Relaxed point defects in BiMo2O10 (P21/m)

Each is one defect in a periodic cell, named by the atoms that it adds and removes. Nearby atoms may have rearranged, and its site needn't be the most stable one. Unless it was free, the lattice is the bulk crystal's, which may come from another functional.

One Bi vacancy (Bi5Mo12O60, net moment 9 μB), relaxed in r2SCAN+rVV10:
77
Lattice="-8.3002 0 5.5951 -17.1031 0 0.0487 -17.1031 -11.5025 0.0487" pbc="T T T"
Bi -27.001 -8.636 0.609
O -8.339 -4.296 0.627
O -19.771 -1.567 0.625
O -16.813 -1.524 0.641
O -22.519 -4.329 0.708
O -11.086 -4.254 0.699
O -11.059 -1.428 0.662
O -8.271 -1.344 0.703
O -5.389 -1.342 0.744
Bi -21.42 -8.776 0.765
O -19.73 -4.475 0.794
O -16.838 -4.363 0.795
O -14.023 -4.322 0.791
O -14.009 -1.302 0.889
O -24.791 -8.516 1.5
O -18.372 -9.588 1.605
O -18.21 -6.777 1.587
O -30.067 -9.249 1.682
Mo -21.144 -4.684 1.733
Mo -9.714 -4.624 1.657
Mo -21.052 -1.121 1.708
Mo -15.482 -1.133 1.739
Mo -9.681 -1.101 1.658
O -26.943 -10.711 1.82
O -26.925 -6.492 1.768
Mo -15.393 -4.663 1.757
O -20.853 -10.789 1.947
O -21.344 -6.519 1.98
O -15.449 -6.471 1.983
O -32.866 -10.849 2.053
O -24.471 -9.666 2.124
O -23.182 -9.844 2.21
O -30.039 -10.275 2.316
O -9.688 -2.822 2.526
O -21.159 -2.918 2.555
O -15.545 -2.887 2.628
O -18.185 -9.242 2.745
O -18.462 -6.273 2.655
O -27.577 -8.601 2.851
O -29.8 -6.743 2.897
O -12.393 -2.379 3.012
O -21.061 -8.622 3.202
O -18.245 -2.231 3.179
O -32.311 -8.676 3.252
O -24.069 -3.978 3.287
Mo -28.189 -6.799 3.437
O -19.218 -1.319 3.4
O -25.2 -4.708 3.462
O -12.335 -1.24 3.54
O -27.676 -5.027 3.558
O -20.924 -4.987 3.747
O -12.934 -3.324 3.719
O -21.583 -0.76 3.713
O -15.064 -0.791 3.737
O -9.573 -0.643 3.652
Mo -27.031 -10.275 3.835
O -15.136 -4.994 3.795
O -18.465 -3.321 3.909
Mo -32.447 -10.416 3.994
Mo -32.369 -6.938 3.997
Mo -21.198 -6.873 4.042
O -24.1 -2.87 4.022
Mo -38.393 -10.402 4.085
O -25.677 -9.68 4.622
O -33.889 -7.102 4.793
O -22.711 -6.931 4.757
Bi -20.727 -2.759 4.802
O -33.901 -10.277 4.899
O -28.37 -10.174 4.941
O -22.601 -10.054 5.027
Bi -26.341 -2.972 5.027
Bi -15.107 -2.982 5.003
O -36.988 -10.285 5.087
O -31.129 -10.126 5.108
O -28.241 -7.314 5.099
O -31.171 -7.241 5.223
O -19.998 -7.221 5.269
